Relaxed structures from a DFT study of a free-standing 0.63 nm diameter [100] nanowire of ZrN (Fm-3m); 12 atoms per repeat

They can include metastable forms, forms that only their symmetry keeps from distorting, and reference structures, such as a clean host or a free molecule. Many lattices were held, and may come from another functional.

A wire (6 N and 6 Zr atoms), relaxed in PBEsol:
12
Lattice="4.5823 0 0 0 16.1 0 0 -8.05 13.943" pbc="T F F"
N 0.001 4.923 4.707
Zr 2.292 4.784 4.787
N 2.292 3.06 6.006
N 2.292 6.396 6.082
Zr 0.001 3.231 6.177
Zr 0.001 6.257 6.239
Zr 2.292 1.84 7.73
Zr 2.292 4.735 7.682
N 0.001 4.886 7.834
N 0.002 1.762 7.868
Zr 0.002 3.292 9.204
N 2.289 3.135 9.343

A wire (6 N and 6 Zr atoms), relaxed in PBEsol:
12
Lattice="4.5823 0 0 0 16.1 0 0 -8.05 13.943" pbc="T F F"
N 0 4.931 4.657
Zr 2.291 4.766 4.757
N 2.291 3.108 6.054
N 2.291 6.34 6.065
Zr 0 3.273 6.22
Zr 0 6.239 6.23
Zr 2.291 1.811 7.713
Zr 2.291 4.776 7.723
N 0 1.711 7.878
N 0 4.942 7.889
Zr 0 3.284 9.186
N 2.291 3.119 9.287

A wire (6 N and 6 Zr atoms), relaxed in r2SCAN:
12
Lattice="4.5823 0 0 0 16.1 0 0 -8.05 13.943" pbc="T F F"
N 0.001 4.926 4.715
Zr 2.292 4.79 4.781
N 2.292 3.029 5.976
Zr 0.001 3.192 6.139
N 2.292 6.429 6.08
Zr 0.001 6.28 6.239
Zr 2.292 1.834 7.737
Zr 2.292 4.737 7.684
N 0.001 4.887 7.833
N 0.001 1.769 7.873
Zr 0.001 3.293 9.227
N 2.293 3.134 9.375
